Relaxed surfaces of RhPtSb2 (P-6m2)

Miller indices refer to the conventional cell with roughly a = 4.1 Å, c = 11.1 Å. A slab's termination, or an adsorbate's site, needn't be the most stable one. Unless it was free, the lattice is the bulk crystal's, which may come from another functional.

A (10-10) slab (6 Pt, 6 Rh and 12 Sb atoms), relaxed in RPBE with the first 14 atoms held:
24
Lattice="4.1308 0 0 0 11.2915 0 0 0 23.8797" pbc="T T F"
Sb 0 2.752 6.036
Sb 0 8.539 6.036
Pt 2.065 4.216 7.188
Pt 2.065 7.075 7.188
Rh 2.065 1.43 7.255
Rh 2.065 9.861 7.255
Sb 0 5.646 8.222
Sb 0 0 8.252
Sb 2.065 2.729 9.497
Sb 2.065 8.563 9.497
Rh 0 1.392 10.69
Pt 0 4.204 10.69
Pt 0 7.087 10.69
Rh 0 9.9 10.69
Sb 2.065 0 11.815
Sb 2.065 5.646 11.811
Sb 0 2.776 13.127
Sb 0 8.515 13.127
Rh 2.065 1.382 14.064
Pt 2.065 4.241 14.14
Pt 2.065 7.05 14.14
Rh 2.065 9.909 14.064
Sb 0 0 15.227
Sb 0 5.646 15.362

A (10-10) slab (6 Pt, 6 Rh and 12 Sb atoms), relaxed in RPBE with the first 14 atoms held:
24
Lattice="4.1308 0 0 0 11.2915 0 0 0 23.8797" pbc="T T F"
Sb 0 5.646 5.975
Sb 0 0 6.111
Pt 2.065 4.234 7.191
Pt 2.065 7.058 7.191
Rh 2.065 1.388 7.262
Rh 2.065 9.903 7.262
Sb 0 2.773 8.239
Sb 0 8.519 8.239
Sb 2.065 0 9.497
Sb 2.065 5.646 9.497
Rh 0 1.392 10.69
Pt 0 4.204 10.69
Pt 0 7.087 10.69
Rh 0 9.9 10.69
Sb 2.065 2.738 11.805
Sb 2.065 8.553 11.805
Sb 0 0 13.112
Sb 0 5.646 13.144
Rh 2.065 1.441 14.058
Pt 2.065 4.214 14.147
Pt 2.065 7.077 14.147
Rh 2.065 9.851 14.058
Sb 0 2.751 15.294
Sb 0 8.541 15.294

A (10-10) slab with H added as an adsorbate (1 H, 12 Pt, 12 Rh and 24 Sb atoms), relaxed in RPBE with the first 28 atoms held:
49
Lattice="8.2617 0 0 0 11.2915 0 0 0 23.8797" pbc="T T F"
Sb 0 5.646 5.975
Sb 4.131 5.646 5.975
Sb 0 0 6.111
Sb 4.131 0 6.111
Pt 2.065 4.234 7.191
Pt 6.196 4.234 7.191
Pt 2.065 7.058 7.191
Pt 6.196 7.058 7.191
Rh 2.065 1.388 7.262
Rh 6.196 1.388 7.262
Rh 2.065 9.903 7.262
Rh 6.196 9.903 7.262
Sb 0 2.773 8.239
Sb 4.131 2.773 8.239
Sb 0 8.519 8.239
Sb 4.131 8.519 8.239
Sb 2.065 0 9.497
Sb 6.196 0 9.497
Sb 2.065 5.646 9.497
Sb 6.196 5.646 9.497
Rh 0 1.392 10.69
Rh 4.131 1.392 10.69
Pt 0 4.204 10.69
Pt 4.131 4.204 10.69
Pt 0 7.087 10.69
Pt 4.131 7.087 10.69
Rh 0 9.9 10.69
Rh 4.131 9.9 10.69
Sb 2.066 2.734 11.835
Sb 6.196 2.747 11.816
Sb 6.196 8.544 11.816
Sb 2.066 8.558 11.835
Sb 4.144 0 13.09
Sb 8.25 0 13.088
Sb 0.021 5.646 13.151
Sb 4.112 5.646 13.152
Rh 6.198 1.436 14.071
Pt 6.197 4.222 14.149
Pt 6.197 7.069 14.149
Rh 6.198 9.856 14.071
Rh 2.066 1.4 14.175
Pt 2.067 4.184 14.17
Pt 2.067 7.107 14.17
Rh 2.066 9.892 14.175
H 2.064 0 15.268
Sb 4.161 2.751 15.33
Sb 8.234 2.752 15.331
Sb 4.161 8.54 15.33
Sb 8.234 8.539 15.331

A (10-10) slab with H added as an adsorbate (1 H, 12 Pt, 12 Rh and 24 Sb atoms), relaxed in RPBE with the first 28 atoms held:
49
Lattice="8.2617 0 0 0 11.2915 0 0 0 23.8797" pbc="T T F"
Sb 0 2.752 6.036
Sb 4.131 2.752 6.036
Sb 0 8.539 6.036
Sb 4.131 8.539 6.036
Pt 2.065 4.216 7.188
Pt 6.196 4.216 7.188
Pt 2.065 7.075 7.188
Pt 6.196 7.075 7.188
Rh 2.065 1.43 7.255
Rh 6.196 1.43 7.255
Rh 2.065 9.861 7.255
Rh 6.196 9.861 7.255
Sb 0 5.646 8.222
Sb 4.131 5.646 8.222
Sb 0 0 8.252
Sb 4.131 0 8.252
Sb 2.065 2.729 9.497
Sb 6.196 2.729 9.497
Sb 2.065 8.563 9.497
Sb 6.196 8.563 9.497
Rh 0 1.392 10.69
Rh 4.131 1.392 10.69
Pt 0 4.204 10.69
Pt 4.131 4.204 10.69
Pt 0 7.087 10.69
Pt 4.131 7.087 10.69
Rh 0 9.9 10.69
Rh 4.131 9.9 10.69
Sb 2.065 0.015 11.835
Sb 2.065 5.623 11.845
Sb 6.196 5.645 11.818
Sb 6.196 11.289 11.822
Sb 4.142 2.786 13.106
Sb 8.25 2.786 13.106
Sb 0.017 8.523 13.126
Sb 4.114 8.523 13.126
Rh 6.196 1.388 14.071
Pt 6.196 7.079 14.128
Rh 2.065 9.946 14.087
Rh 6.196 9.914 14.075
Rh 2.065 1.426 14.182
Pt 6.196 4.25 14.161
Pt 2.065 7.041 14.156
Pt 2.065 4.235 14.298
Sb 4.149 0 15.254
Sb 8.243 0 15.254
H 2.065 2.859 15.342
Sb 4.172 5.688 15.399
Sb 8.221 5.688 15.399

A (10-10) slab with S added as an adsorbate (12 Pt, 12 Rh, 1 S and 24 Sb atoms), relaxed in RPBE with the first 28 atoms held:
49
Lattice="8.2617 0 0 0 11.2915 0 0 0 23.8797" pbc="T T F"
Sb 0 5.646 5.975
Sb 4.131 5.646 5.975
Sb 0 0 6.111
Sb 4.131 0 6.111
Pt 2.065 4.234 7.191
Pt 6.196 4.234 7.191
Pt 2.065 7.058 7.191
Pt 6.196 7.058 7.191
Rh 2.065 1.388 7.262
Rh 6.196 1.388 7.262
Rh 2.065 9.903 7.262
Rh 6.196 9.903 7.262
Sb 0 2.773 8.239
Sb 4.131 2.773 8.239
Sb 0 8.519 8.239
Sb 4.131 8.519 8.239
Sb 2.065 0 9.497
Sb 6.196 0 9.497
Sb 2.065 5.646 9.497
Sb 6.196 5.646 9.497
Rh 0 1.392 10.69
Rh 4.131 1.392 10.69
Pt 0 4.204 10.69
Pt 4.131 4.204 10.69
Pt 0 7.087 10.69
Pt 4.131 7.087 10.69
Rh 0 9.9 10.69
Rh 4.131 9.9 10.69
Sb 6.191 2.722 11.824
Sb 2.068 2.764 11.828
Sb 6.204 8.541 11.815
Sb 2.058 8.598 11.892
Sb 8.226 0.061 13.047
Sb 4.041 5.61 13.132
Sb 4.174 11.127 13.102
Sb 0.003 5.645 13.157
Rh 2.292 1.401 14.081
Rh 6.138 1.433 14.116
Pt 6.151 4.224 14.084
Pt 6.106 7.038 14.115
Rh 6.285 9.809 14.107
Pt 1.997 4.176 14.234
Pt 2.065 7.102 14.198
Rh 1.843 9.893 14.317
Sb 4.152 8.574 15.337
Sb 0.044 2.405 15.425
Sb 4.193 2.877 15.367
Sb 8.171 8.348 15.432
S 1.662 0.243 16.042

A (10-10) slab with S added as an adsorbate (12 Pt, 12 Rh, 1 S and 24 Sb atoms), relaxed in RPBE with the first 28 atoms held:
49
Lattice="8.2617 0 0 0 11.2915 0 0 0 23.8797" pbc="T T F"
Sb 0 5.646 5.975
Sb 4.131 5.646 5.975
Sb 0 0 6.111
Sb 4.131 0 6.111
Pt 2.065 4.234 7.191
Pt 6.196 4.234 7.191
Pt 2.065 7.058 7.191
Pt 6.196 7.058 7.191
Rh 2.065 1.388 7.262
Rh 6.196 1.388 7.262
Rh 2.065 9.903 7.262
Rh 6.196 9.903 7.262
Sb 0 2.773 8.239
Sb 4.131 2.773 8.239
Sb 0 8.519 8.239
Sb 4.131 8.519 8.239
Sb 2.065 0 9.497
Sb 6.196 0 9.497
Sb 2.065 5.646 9.497
Sb 6.196 5.646 9.497
Rh 0 1.392 10.69
Rh 4.131 1.392 10.69
Pt 0 4.204 10.69
Pt 4.131 4.204 10.69
Pt 0 7.087 10.69
Pt 4.131 7.087 10.69
Rh 0 9.9 10.69
Rh 4.131 9.9 10.69
Sb 2.08 2.73 11.81
Sb 6.182 2.73 11.81
Sb 2.066 8.571 11.89
Sb 6.196 8.571 11.89
Sb 0 0.128 13.034
Sb 0 5.635 13.085
Sb 4.131 5.619 13.122
Sb 4.131 11.073 13.159
Rh 2.168 1.412 14.058
Rh 6.094 1.412 14.058
Pt 2.032 4.19 14.137
Pt 6.229 4.19 14.137
Rh 1.905 9.848 14.216
Rh 6.357 9.848 14.216
Pt 2.117 7.041 14.262
Pt 6.144 7.041 14.262
Sb 0 2.646 15.257
Sb 4.131 2.832 15.317
Sb 4.131 8.591 15.316
Sb 0 7.535 15.827
S 0 9.983 15.791

A (10-10) slab (12 Pt, 12 Rh and 24 Sb atoms), relaxed in RPBE with the first 28 atoms held:
48
Lattice="8.2617 0 0 0 11.2915 0 0 0 23.8797" pbc="T T F"
Sb 0 5.646 5.975
Sb 4.131 5.646 5.975
Sb 0 0 6.111
Sb 4.131 0 6.111
Pt 2.065 4.234 7.191
Pt 6.196 4.234 7.191
Pt 2.065 7.058 7.191
Pt 6.196 7.058 7.191
Rh 2.065 1.388 7.262
Rh 6.196 1.388 7.262
Rh 2.065 9.903 7.262
Rh 6.196 9.903 7.262
Sb 0 2.773 8.239
Sb 4.131 2.773 8.239
Sb 0 8.519 8.239
Sb 4.131 8.519 8.239
Sb 2.065 0 9.497
Sb 6.196 0 9.497
Sb 2.065 5.646 9.497
Sb 6.196 5.646 9.497
Rh 0 1.392 10.69
Rh 4.131 1.392 10.69
Pt 0 4.204 10.69
Pt 4.131 4.204 10.69
Pt 0 7.087 10.69
Pt 4.131 7.087 10.69
Rh 0 9.9 10.69
Rh 4.131 9.9 10.69
Sb 2.065 2.739 11.814
Sb 6.196 2.74 11.814
Sb 6.196 8.549 11.814
Sb 2.066 8.55 11.815
Sb 4.134 0.004 13.116
Sb 0.002 5.644 13.148
Sb 4.133 5.649 13.148
Sb 0.003 11.29 13.116
Rh 2.066 1.437 14.068
Rh 6.201 1.437 14.067
Rh 2.071 9.855 14.067
Rh 6.196 9.856 14.066
Pt 2.07 4.213 14.156
Pt 6.196 4.214 14.155
Pt 2.065 7.078 14.159
Pt 6.201 7.079 14.158
Sb 0.002 2.759 15.303
Sb 4.134 2.753 15.304
Sb 0.002 8.543 15.304
Sb 4.133 8.535 15.303
